Relaxed surfaces of V2N (P-31m)

Miller indices refer to the conventional cell with roughly a = 4.9 Å, c = 4.5 Å. A slab's termination, or an adsorbate's site, needn't be the most stable one. Unless it was free, the lattice is the bulk crystal's, which may come from another functional.

A (11-21) slab with N beyond the crystal's formula (16 N and 30 V atoms), relaxed in r2SCAN:
46
Lattice="6.6464 0 0 1.2851 6.521 0 0 0 25.2848" pbc="T T F"
N 0.015 0.012 7.467
N 3.34 0.91 8.176
V 1.335 1.097 8.218
N 1.539 3.101 8.176
V 5.285 0.721 8.498
V 6.28 3.12 8.493
V 1.729 5.046 8.498
V 4.276 5.558 8.493
V 3.421 2.812 8.617
N 4.822 3.965 9.418
V 3.171 0.81 10.306
V 1.408 2.955 10.306
V 6.216 5.11 10.357
N 5.135 0.551 10.482
N 1.533 4.932 10.482
V 0.458 0.376 10.608
V 5.284 2.506 10.689
V 3.48 4.7 10.689
N 1.797 1.478 11.57
V 4.893 0.401 12.471
V 3.147 2.587 12.49
V 1.34 4.723 12.471
N 5.118 2.37 12.642
N 3.315 4.563 12.642
V 2.255 0.012 12.814
V 0.447 2.21 12.814
V 5.287 4.346 12.795
N 6.636 5.456 13.715
V 4.953 2.234 14.596
V 3.149 4.428 14.596
V 0.044 0.036 14.677
N 6.9 2.002 14.803
N 3.298 6.383 14.803
V 2.218 1.823 14.927
V 7.025 3.979 14.979
V 5.262 6.124 14.979
N 3.611 2.969 15.866
V 5.013 4.121 16.667
V 4.158 1.376 16.792
V 6.705 1.888 16.786
V 2.153 3.813 16.792
V 3.149 6.213 16.786
N 6.895 3.833 17.109
V 7.099 5.836 17.067
N 5.094 6.023 17.109
N 0.487 0.4 17.818

A (11-21) slab (30 N and 60 V atoms), relaxed in r2SCAN:
90
Lattice="6.6464 0 0 -2.5703 13.042 0 0 0 25.2848" pbc="T T F"
N 0.008 0 7.473
N 0.234 3.458 8.187
N 2.059 5.641 8.163
N -1.038 9.918 8.155
V -1.259 11.924 8.215
N 0.752 12.13 8.175
V 0.062 5.465 8.358
V 1.754 7.522 8.395
V 3.702 9.864 8.432
V 2.968 0.956 8.506
V 0.418 1.5 8.494
V 4.978 3.439 8.452
V 2.708 12.321 8.494
V 2.122 3.725 8.625
V 3.972 5.784 8.578
V -0.8 8.013 8.576
V 0.851 10.231 8.617
N 3.536 2.565 9.393
N 2.257 9.072 9.416
V 4.923 1.408 10.349
V 0.103 3.572 10.315
V 1.873 5.732 10.308
V -1.166 10.091 10.301
V 0.605 12.228 10.305
V 3.644 7.94 10.363
N 0.238 1.598 10.479
N 3.85 5.971 10.494
N -1.026 8.106 10.491
N 2.569 12.488 10.477
V -0.828 6.14 10.64
V -2.111 12.675 10.603
V 2.189 1.827 10.682
V 4.01 4.005 10.693
V 0.931 8.321 10.688
V 2.73 10.532 10.68
N 0.511 5.045 11.584
N -0.772 11.564 11.565
V 0.05 1.794 12.472
V 1.859 3.93 12.493
V 3.603 6.115 12.461
V -1.224 8.328 12.458
V 0.584 10.455 12.485
V 2.325 12.64 12.471
N 2.025 1.956 12.648
N 3.827 4.147 12.646
N 0.751 8.482 12.638
N 2.553 10.673 12.637
V 3.994 2.174 12.8
V -0.845 4.301 12.827
V 0.976 6.515 12.824
V 2.719 8.699 12.791
V -2.118 10.835 12.813
V -0.317 13.031 12.814
N 5.35 1.065 13.72
N 4.068 7.584 13.701
V 1.848 2.097 14.604
V 3.647 4.308 14.597
V -1.24 6.489 14.645
V 0.569 8.624 14.592
V 2.389 10.802 14.603
V -2.528 12.997 14.682
N 2.009 0.142 14.808
N 5.605 4.523 14.794
N 0.729 6.658 14.791
N 4.34 11.032 14.805
V 0.934 4.689 14.922
V -0.345 11.221 14.936
V 3.973 0.401 14.98
V 5.744 2.538 14.984
V 2.705 6.898 14.977
V 4.476 9.057 14.97
N 2.321 3.557 15.869
N 1.042 10.064 15.892
V 3.727 2.398 16.667
V 5.378 4.617 16.709
V 0.606 6.845 16.706
V 2.456 8.904 16.66
V 1.87 0.309 16.791
V -0.4 9.19 16.832
V 4.161 11.13 16.791
V 1.61 11.673 16.778
V 0.876 2.765 16.853
V 2.824 5.108 16.89
V 4.516 7.164 16.927
N 3.826 0.499 17.109
V 5.837 0.705 17.07
N 5.616 2.711 17.129
N 2.519 6.989 17.121
N 4.344 9.172 17.098
N -2.077 12.629 17.811

A (11-21) slab with N4 beyond the crystal's formula (34 N and 60 V atoms), relaxed in r2SCAN:
94
Lattice="6.6464 0 0 -2.5703 13.042 0 0 0 27.4297" pbc="T T F"
N 5.257 1.139 8.28
N 0.514 5.029 8.556
N -0.779 11.574 8.551
N 3.82 4.112 9.232
N 0.76 8.504 9.248
V -0.018 1.771 9.34
N 1.98 1.929 9.264
V 1.828 3.89 9.29
V 0.584 10.52 9.292
N 2.552 10.731 9.263
V 2.315 12.711 9.351
V 3.962 2.172 9.507
V 2.217 0.006 9.603
V 5.794 4.315 9.575
V 3.474 5.982 9.594
V 0.937 6.525 9.565
V -1.136 8.484 9.597
V 4.491 10.878 9.585
V 2.636 8.785 9.7
N 4.035 7.61 10.476
N 5.323 1.085 10.648
V 1.895 2.101 11.363
V 3.682 4.226 11.361
V -1.219 6.456 11.418
V 0.627 8.619 11.373
V 2.375 10.777 11.375
V -2.492 12.978 11.436
N 0.746 6.646 11.549
N 2.037 0.123 11.565
N 5.645 4.494 11.551
N 4.34 11.022 11.561
V 0.971 4.686 11.687
V -0.337 11.189 11.686
V 3.975 0.347 11.772
V 5.803 2.545 11.769
V 2.695 6.88 11.757
V 4.487 9.071 11.761
N 2.303 3.567 12.63
N 1.012 10.101 12.639
V 1.849 0.332 13.548
V 5.404 4.651 13.544
V 0.547 6.84 13.536
V 2.358 8.985 13.547
V 4.111 11.17 13.542
V 3.657 2.466 13.554
N 3.82 0.489 13.711
N 5.629 2.683 13.711
N 2.524 7.007 13.718
N 4.332 9.202 13.719
V 5.794 0.706 13.883
V 0.959 2.851 13.893
V 2.749 5.039 13.885
V 4.496 7.224 13.876
V -0.343 9.358 13.882
V 1.471 11.563 13.887
N -0.797 6.124 14.8
N -2.077 12.632 14.791
V 3.665 0.62 15.669
V 5.458 2.811 15.672
V 0.535 5.005 15.742
V 2.349 7.145 15.661
V 4.177 9.344 15.658
V -0.728 11.544 15.744
N 0.76 3.045 15.88
N 2.507 5.197 15.879
N -0.531 9.568 15.865
N 1.242 11.711 15.868
V 2.725 3.235 16.012
V 1.427 9.755 15.994
V 0.879 1.072 16.056
V 4.47 5.464 16.068
V -0.389 7.59 16.066
V 3.207 11.955 16.055
N 2.83 8.605 16.781
N 4.117 2.081 16.954
V 5.517 0.906 17.729
V 2.642 1.207 17.833
V 4.678 3.709 17.836
V -0.711 9.685 17.827
V 1.092 11.855 17.845
V 0.569 3.166 17.865
V 2.358 5.376 17.854
V 4.19 7.519 17.923
V -0.322 5.8 18.14
V 1.524 7.92 18.09
V 3.267 10.022 18.078
V -1.648 12.212 18.138
N 0.746 1.186 18.182
N 4.333 5.579 18.197
N -0.475 7.762 18.166
N 3.03 12.002 18.166
N 0.991 4.662 18.874
N -0.285 11.158 18.879
N 2.896 8.552 19.149

A (11-21) slab with N3 beyond the crystal's formula (32 N and 58 V atoms), relaxed in r2SCAN:
90
Lattice="6.6464 0 0 -2.5703 13.042 0 0 0 25.2848" pbc="T T F"
N 6.608 0.018 7.491
N 5.362 6.382 7.52
N 2.018 5.575 8.18
N -1.052 9.93 8.18
V -1.254 11.946 8.229
N 0.745 12.132 8.197
N 0.309 3.399 8.293
V 0.071 5.308 8.263
V 2.983 0.997 8.53
V 0.446 1.504 8.509
V 3.91 5.949 8.546
V 1.661 7.457 8.535
V -0.866 7.958 8.509
V 3.692 9.908 8.494
V 2.697 12.299 8.515
V 0.823 10.219 8.63
V 2.174 3.69 8.674
N 3.618 2.573 9.36
N 2.232 9.068 9.424
V 0.072 3.581 10.308
V 1.893 5.703 10.328
V -1.175 10.088 10.312
V 0.592 12.231 10.315
V 4.91 1.421 10.363
V 3.641 7.939 10.357
N 0.221 1.607 10.47
N 3.854 5.961 10.494
N -1.042 8.116 10.482
N 2.553 12.488 10.492
V 4.08 3.983 10.619
V -0.822 6.145 10.632
V -2.129 12.671 10.621
V 2.178 1.791 10.683
V 0.899 8.334 10.707
V 2.711 10.53 10.697
N 0.513 5.039 11.579
N -0.782 11.562 11.574
V 0.069 1.803 12.467
V 1.88 3.943 12.483
V 3.634 6.116 12.456
V -1.232 8.303 12.465
V 0.567 10.454 12.514
V 2.326 12.632 12.479
N 2.038 1.968 12.635
N 3.846 4.138 12.589
N 2.54 10.662 12.65
N 0.732 8.491 12.696
V 4.011 2.175 12.771
V -0.836 4.327 12.82
V 0.944 6.514 12.829
V 2.699 8.687 12.802
V 4.509 10.826 12.818
V -0.318 13.04 12.805
N 5.36 1.068 13.711
N 4.065 7.591 13.706
V 1.867 2.1 14.588
V 3.679 4.295 14.578
V 2.4 10.839 14.602
V -1.247 6.484 14.653
V 0.499 8.646 14.666
V -2.51 13 14.664
N 2.025 0.142 14.793
N 5.62 4.513 14.803
N 0.724 6.669 14.791
N 4.357 11.022 14.814
V 0.937 4.69 14.928
V -0.332 11.208 14.922
V 3.987 0.399 14.97
V 5.753 2.541 14.973
V 2.685 6.926 14.957
V 4.506 9.048 14.977
N 2.347 3.561 15.86
N 0.96 10.056 15.924
V 2.404 8.939 16.61
V 3.755 2.41 16.654
V 2.917 5.173 16.749
V 0.669 6.681 16.739
V 1.881 0.331 16.77
V 0.886 2.721 16.791
V 5.445 4.672 16.776
V 4.132 11.125 16.776
V 1.595 11.632 16.755
V 4.507 7.321 17.022
N 4.269 9.23 16.992
N 3.833 0.498 17.088
V 5.832 0.683 17.056
N 5.63 2.7 17.104
N 2.56 7.055 17.105
N -0.784 6.247 17.765
N -2.029 12.611 17.793

A (11-21) slab with V2 beyond the crystal's formula (14 N and 30 V atoms), relaxed in r2SCAN:
44
Lattice="6.6464 0 0 1.2851 6.521 0 0 0 23.494" pbc="T T F"
N 5.086 0.565 7.271
N 1.538 4.881 7.271
V 3.183 0.621 7.507
V 1.225 3.003 7.507
V 6.179 5.08 7.467
V 0.337 0.277 7.728
V 5.32 2.482 7.673
V 3.464 4.74 7.673
N 1.749 1.438 8.499
V 4.962 0.421 9.414
V 1.373 4.787 9.414
V 3.134 2.577 9.459
N 5.11 2.407 9.59
N 3.349 4.548 9.59
V 5.316 4.37 9.74
V 7.071 2.192 9.79
V 3.517 6.513 9.79
N 6.656 5.472 10.686
V 0.079 0.065 11.592
V 4.917 2.192 11.562
V 3.102 4.4 11.562
N 6.89 2.036 11.747
N 3.33 6.367 11.747
V 2.21 1.817 11.902
V 7.119 4.003 11.932
V 5.304 6.211 11.932
N 3.565 2.931 12.808
V 6.703 1.89 13.704
V 3.15 6.211 13.704
V 4.905 4.033 13.754
N 6.871 3.855 13.904
N 5.111 5.996 13.904
V 7.086 5.826 14.035
V 3.974 1.461 14.08
V 2.202 3.616 14.08
N 0.54 0.444 14.995
V 1.953 1.605 15.766
V 6.757 3.663 15.821
V 4.9 5.921 15.821
V 5.752 1.261 15.987
V 4.042 3.323 16.027
V 2.349 5.4 15.987
N 3.85 1.317 16.222
N 2.037 3.522 16.222

A (11-21) slab with N beyond the crystal's formula (32 N and 62 V atoms), relaxed in r2SCAN:
94
Lattice="6.6464 0 0 -2.5703 13.042 0 0 0 27.1236" pbc="T T F"
V -2.31 12.832 7.747
N -0.9 11.653 8.263
N 0.506 5.023 8.392
N 3.804 4.157 9.108
N 0.697 8.516 9.109
V 0.471 10.556 9.125
V 0.122 1.685 9.168
N 2.043 2.003 9.169
V 1.816 3.951 9.166
N 2.462 10.668 9.172
V 2.421 12.603 9.184
V 2.222 0.067 9.445
V 5.741 4.407 9.412
V 3.459 6.019 9.443
V 0.898 6.55 9.42
V -1.194 8.443 9.409
V 3.938 2.252 9.528
V 4.426 10.829 9.462
V 2.581 8.77 9.569
N 5.339 1.087 10.33
N 4.008 7.616 10.359
V 1.907 2.101 11.243
V 3.681 4.241 11.239
V 0.587 8.635 11.228
V 2.353 10.79 11.239
V -1.227 6.461 11.264
V -2.495 12.985 11.273
N 2.052 0.129 11.401
N 5.645 4.493 11.387
N 0.732 6.658 11.401
N 4.323 11.018 11.414
V 0.964 4.687 11.537
V -0.348 11.207 11.541
V 4.023 0.324 11.586
V 5.852 2.535 11.568
V 2.671 6.871 11.619
V 4.489 9.061 11.63
N 2.308 3.576 12.497
N 0.992 10.104 12.502
V 1.872 0.319 13.378
V 3.678 2.465 13.397
V 5.415 4.643 13.375
V 0.538 6.842 13.382
V 2.336 8.987 13.424
V 4.113 11.164 13.384
N 3.846 0.492 13.533
N 5.644 2.673 13.523
N 2.508 7.018 13.601
N 4.307 9.199 13.591
V 5.816 0.703 13.7
V 0.968 2.849 13.741
V 2.737 5.047 13.749
V 4.475 7.226 13.727
V -0.366 9.372 13.745
V 1.47 11.569 13.74
N -0.802 6.114 14.627
N -2.057 12.629 14.622
V 3.664 0.629 15.494
V 5.481 2.82 15.505
V 4.129 9.367 15.538
V 0.542 5.004 15.586
V 2.301 7.155 15.556
V -0.716 11.526 15.583
N 0.774 3.033 15.722
N 2.507 5.198 15.737
N -0.546 9.561 15.722
N 1.259 11.715 15.709
V 0.919 1.056 15.895
V 2.733 3.23 15.86
V 4.471 5.45 15.884
V -0.401 7.589 15.881
V 1.431 9.747 15.85
V 3.229 11.942 15.884
N 4.144 2.075 16.764
N 2.813 8.604 16.794
V 5.572 0.921 17.554
V 4.214 7.439 17.595
V 2.7 1.248 17.714
V 0.608 3.141 17.704
V 4.693 3.671 17.681
V 2.411 5.284 17.712
V -0.716 9.623 17.678
V 1.156 11.903 17.661
V 3.161 10.13 17.939
N 0.809 1.175 18.014
N 4.348 5.534 18.015
V -0.31 5.739 17.957
N -0.537 7.688 17.955
V 1.384 8.006 17.956
N 3.12 12.065 17.951
V -1.535 12.177 17.999
N 1 4.668 18.732
N -0.164 11.08 18.86
V 1.245 9.9 19.376

A (11-21) slab with N3 beyond the crystal's formula (34 N and 62 V atoms), relaxed in r2SCAN:
96
Lattice="6.6464 0 0 -2.5703 13.042 0 0 0 27.4297" pbc="T T F"
V -1.994 12.591 7.676
N 5.835 0.687 7.966
N -0.683 11.507 8.37
N 0.498 5.042 8.544
V 0.061 1.721 9.288
N 1.999 1.995 9.313
V 1.796 3.944 9.311
N 3.799 4.153 9.268
N 0.743 8.509 9.27
V 0.571 10.515 9.323
N 2.51 10.693 9.324
V 2.422 12.649 9.272
V 2.189 0.048 9.573
V 5.752 4.383 9.568
V 3.464 6.019 9.595
V 0.919 6.548 9.572
V -1.159 8.446 9.572
V 4.455 10.867 9.581
V 3.9 2.258 9.737
V 2.626 8.773 9.719
N 5.316 1.087 10.514
N 4.033 7.615 10.504
V 1.883 2.103 11.382
V 3.676 4.227 11.392
V -1.218 6.458 11.419
V 0.615 8.633 11.392
V 2.366 10.819 11.389
V -2.505 12.995 11.407
N 2.033 0.132 11.553
N 5.638 4.493 11.552
N 0.743 6.653 11.553
N 4.332 11.031 11.555
V 3.996 0.322 11.748
V 5.823 2.54 11.744
V 0.958 4.686 11.685
V -0.347 11.211 11.692
V 2.687 6.879 11.765
V 4.505 9.075 11.766
N 2.297 3.57 12.646
N 1.005 10.111 12.649
V 1.857 0.317 13.537
V 5.409 4.645 13.54
V 0.548 6.842 13.535
V 4.121 11.167 13.533
V 3.662 2.457 13.555
V 2.35 8.994 13.576
N 3.83 0.486 13.695
N 5.632 2.671 13.688
N 2.52 7.019 13.742
N 4.322 9.204 13.735
V 5.802 0.696 13.853
V 0.958 2.849 13.895
V 2.743 5.046 13.89
V 4.491 7.233 13.875
V -0.351 9.373 13.893
V 1.461 11.566 13.897
N -0.791 6.121 14.784
N -2.07 12.621 14.781
V 3.648 0.616 15.663
V 5.465 2.812 15.664
V 0.547 5.005 15.744
V 2.329 7.151 15.686
V 4.156 9.369 15.682
V -0.717 11.522 15.738
N 0.763 3.037 15.877
N 2.514 5.197 15.878
N -0.527 9.559 15.876
N 1.25 11.702 15.874
V 0.891 1.058 16.038
V 2.724 3.233 16.011
V 4.476 5.464 16.037
V -0.377 7.588 16.048
V 1.441 9.738 16.023
V 3.216 11.914 16.04
N 4.119 2.076 16.926
N 2.836 8.604 16.916
V 5.526 0.918 17.711
V 4.252 7.433 17.693
V 4.689 3.672 17.835
V 1.128 11.866 17.848
V 2.665 1.245 17.858
V 0.587 3.142 17.858
V 2.4 5.308 17.861
V -0.683 9.643 17.857
V -0.29 5.747 18.119
N -0.493 7.695 18.116
V 1.445 7.969 18.142
N 3.072 12.04 18.106
V -1.635 12.218 18.107
N 0.763 1.181 18.16
N 4.354 5.538 18.162
V 3.16 10.084 18.158
N 1.008 4.649 18.885
N -0.382 11.226 19.06
N 2.317 9.003 19.463
V 0.93 10.141 19.754

A (11-21) slab with N3 beyond the crystal's formula (18 N and 30 V atoms), relaxed in r2SCAN:
48
Lattice="6.6464 0 0 1.2851 6.521 0 0 0 27.4297" pbc="T T F"
N 6.536 5.375 8.284
N 1.8 1.48 8.583
V 4.897 0.333 9.339
N 5.104 2.327 9.265
V 3.153 2.593 9.321
N 3.27 4.559 9.265
V 1.274 4.741 9.34
V 5.266 4.33 9.496
V 7.069 2.184 9.594
V 3.509 6.514 9.594
N 6.604 5.43 10.646
V 0.082 0.067 11.421
V 4.946 2.265 11.356
V 3.179 4.415 11.356
N 6.916 2.027 11.553
N 3.325 6.393 11.553
V 2.246 1.846 11.71
V 7.078 3.971 11.767
V 5.264 6.176 11.768
N 3.587 2.949 12.634
V 6.685 1.869 13.534
V 4.936 4.058 13.539
V 3.126 6.197 13.534
N 6.909 3.836 13.715
N 5.099 6.037 13.715
V 4.038 1.482 13.896
V 2.235 3.675 13.896
V 7.072 5.814 13.891
N 0.489 0.403 14.795
V 1.83 1.505 15.719
V 6.744 3.696 15.662
V 4.93 5.902 15.662
N 3.807 1.324 15.877
N 2.036 3.479 15.877
V 3.995 3.284 16.008
V 5.776 1.086 16.074
V 2.182 5.457 16.073
N 5.404 4.442 16.784
V 3.654 1.167 17.836
V 1.852 3.359 17.836
V 6.741 5.543 17.934
V 0.923 0.759 18.109
V 5.825 3.018 18.09
V 4.088 5.131 18.09
N 5.618 1.024 18.164
N 2.092 5.314 18.164
N 2.276 1.871 18.846
N 5.472 4.498 19.146

A (11-21) slab with N5 beyond the crystal's formula (34 N and 58 V atoms), relaxed in r2SCAN:
92
Lattice="8.442 0 0 0 10.2681 0 0 0 27.4297" pbc="T T F"
N 8.434 1.8 8.298
N 4.215 2.89 8.573
N 8.322 7.862 8.631
V 4.211 1.108 9.319
N 1.397 4.801 9.254
V 8.378 6.111 9.341
N 2.753 10.001 9.284
N 5.619 10.011 9.275
V 1.374 1.13 9.371
V 7.061 1.144 9.36
N 7.045 4.743 9.351
V 0.028 3.401 9.512
V 2.789 3.412 9.599
V 5.664 3.429 9.585
V 2.635 6.291 9.632
V 1.366 8.549 9.598
V 7.044 8.727 9.636
V 4.172 8.707 9.781
N 4.265 6.841 10.43
N 8.432 1.708 10.664
V 7.027 5.047 11.346
V 1.378 4.974 11.38
V 4.219 5.078 11.41
V 2.835 10.135 11.376
V 0.007 10.171 11.435
V 5.604 10.159 11.385
N 5.604 3.673 11.539
N 2.834 3.647 11.564
N 1.392 8.775 11.565
N 7.04 8.78 11.572
V 4.219 2.24 11.705
V 5.643 7.365 11.687
V 8.433 7.366 11.715
V 1.438 2.269 11.779
V 6.995 2.288 11.771
V 2.768 7.406 11.778
N 4.214 0.494 12.649
N 8.433 5.629 12.638
V 0.006 3.888 13.549
V 2.81 3.909 13.537
V 5.649 3.92 13.527
V 1.418 9.033 13.545
V 7.019 9.047 13.534
V 4.222 9.007 13.569
N 1.418 2.493 13.718
N 7.024 2.498 13.712
N 5.632 7.62 13.664
N 2.81 7.639 13.765
V 2.793 1.072 13.903
V 5.632 1.082 13.893
V 8.436 1.103 13.88
V 1.423 6.213 13.896
V 7.024 6.227 13.885
V 4.22 6.252 13.861
N 4.228 4.497 14.781
N 0.009 9.63 14.792
V 1.447 2.703 15.659
V 7.004 2.722 15.651
V 4.223 2.751 15.725
V 0.009 7.893 15.715
V 2.799 7.894 15.743
V 5.674 7.854 15.652
N 2.838 1.318 15.89
N 5.608 1.344 15.866
N 1.402 6.479 15.858
N 7.05 6.484 15.865
V 7.064 0.017 16.049
V 2.838 5.1 16.045
V 8.435 5.088 15.995
V 4.223 10.181 16.019
V 5.607 5.124 16.054
V 1.415 10.212 16.084
N 0.01 3.283 16.765
N 4.177 8.418 16.999
V 4.27 6.552 17.649
V 2.778 1.562 17.844
V 5.653 1.579 17.831
V 1.398 6.533 17.793
V 7.076 6.71 17.832
V 5.807 8.968 17.798
V 8.414 1.59 17.917
N 1.397 0.248 18.079
V 1.381 3.847 18.069
V 4.231 3.883 18.111
V 7.068 3.861 18.058
N 5.689 5.258 18.145
V 0.064 9.148 18.089
N 7.045 0.19 18.176
N 2.823 5.248 18.155
N 0.12 7.397 18.799
N 4.227 2.101 18.857
N 0.008 3.191 19.131

A (11-21) slab with N2 beyond the crystal's formula (16 N and 28 V atoms), relaxed in r2SCAN:
44
Lattice="6.6464 0 0 1.2851 6.521 0 0 0 25.2848" pbc="T T F"
N 1.379 6.467 7.548
N 1.547 3.045 8.203
N 3.365 0.941 8.299
V 1.44 1.086 8.274
V 5.272 0.71 8.516
V 6.246 3.083 8.555
V 1.582 4.968 8.571
V 3.44 2.828 8.691
N 4.816 4.025 9.367
V 3.14 0.752 10.307
V 1.415 2.946 10.337
V 6.184 5.087 10.346
N 5.105 0.526 10.467
N 1.535 4.92 10.506
V 0.452 0.369 10.64
V 3.525 4.76 10.633
V 5.311 2.474 10.701
N 1.803 1.468 11.586
V 4.904 0.407 12.456
V 3.141 2.595 12.515
V 1.353 4.747 12.459
N 3.336 4.565 12.6
N 5.098 2.369 12.685
V 2.244 0.005 12.829
V 0.434 2.186 12.826
V 5.292 4.338 12.77
N 6.63 5.466 13.699
V 0.05 0.044 14.645
V 3.122 4.46 14.584
V 4.908 2.174 14.652
N 6.899 2.014 14.779
N 3.328 6.408 14.818
V 2.249 1.847 14.939
V 7.018 3.987 14.947
V 5.293 6.182 14.978
N 3.617 2.909 15.917
V 4.993 4.106 16.594
V 6.852 1.966 16.714
V 2.188 3.85 16.73
V 3.161 6.224 16.769
V 6.993 5.847 17.011
N 5.069 5.993 16.986
N 6.887 3.888 17.082
N 0.409 0.467 17.737

A (11-21) slab with V4 beyond the crystal's formula (28 N and 60 V atoms), relaxed in r2SCAN:
88
Lattice="6.6464 0 0 -2.5703 13.042 0 0 0 25.2848" pbc="T T F"
N 3.991 13.007 7.497
N 0.213 3.469 8.181
N 2.033 5.697 8.204
N -1.205 9.896 8.238
N 0.632 12.102 8.175
V -1.359 11.853 8.255
V 0.059 5.488 8.375
V 1.691 7.624 8.393
V 2.89 0.929 8.529
V 0.355 1.497 8.486
V 4.956 3.46 8.459
V 2.594 12.346 8.495
V 2.096 3.744 8.631
V 3.95 5.798 8.588
V -0.866 8.021 8.595
V 3.444 9.607 8.573
V 0.743 10.223 8.594
N 3.507 2.561 9.369
V 4.897 1.404 10.331
V 0.078 3.576 10.309
V 1.868 5.715 10.335
V 0.574 12.231 10.316
V 3.658 7.935 10.423
V -1.175 10.092 10.35
N 0.21 1.603 10.467
N 3.836 5.961 10.501
N -1.011 8.116 10.511
N 2.537 12.481 10.468
V 0.977 8.305 10.631
V -2.123 12.675 10.6
V 2.162 1.824 10.67
V 3.982 3.999 10.691
V -0.839 6.148 10.656
V 2.805 10.544 10.666
N 0.502 5.04 11.587
N -0.777 11.566 11.583
V 0.043 1.78 12.454
V 1.85 3.914 12.499
V 3.605 6.103 12.473
V -1.192 8.324 12.479
V 0.601 10.465 12.504
V 2.339 12.637 12.461
N 0.78 8.496 12.611
N 2.561 10.673 12.63
N 2.018 1.956 12.655
N 3.798 4.133 12.674
V 3.977 2.164 12.78
V 5.77 4.306 12.805
V 0.973 6.527 12.811
V 2.729 8.715 12.785
V -2.111 10.849 12.831
V -0.332 13.034 12.823
N 5.356 1.063 13.701
N 4.076 7.589 13.698
V 1.774 2.086 14.619
V -1.23 6.481 14.628
V 0.596 8.63 14.594
V 2.416 10.805 14.615
V 3.601 4.325 14.654
V -2.516 12.996 14.684
N 2.041 0.149 14.817
N 5.589 4.514 14.774
N 0.743 6.669 14.784
N 4.369 11.026 14.817
V 5.754 2.538 14.935
V 0.921 4.695 14.862
V 2.71 6.915 14.95
V 4.004 0.398 14.969
V 4.5 9.054 14.975
V -0.318 11.225 14.954
N 1.071 10.068 15.916
V 3.836 2.406 16.69
V 1.135 3.022 16.711
V 5.444 4.608 16.689
V 0.629 6.831 16.697
V 2.482 8.885 16.654
V 1.984 0.283 16.79
V -0.378 9.169 16.826
V 4.223 11.133 16.799
V 1.688 11.701 16.756
V 2.887 5.005 16.891
V 4.519 7.142 16.91
V 5.937 0.776 17.03
N 5.783 2.733 17.046
N 3.946 0.527 17.109
N 2.545 6.932 17.081
N 4.365 9.16 17.104
N -1.983 12.665 17.788
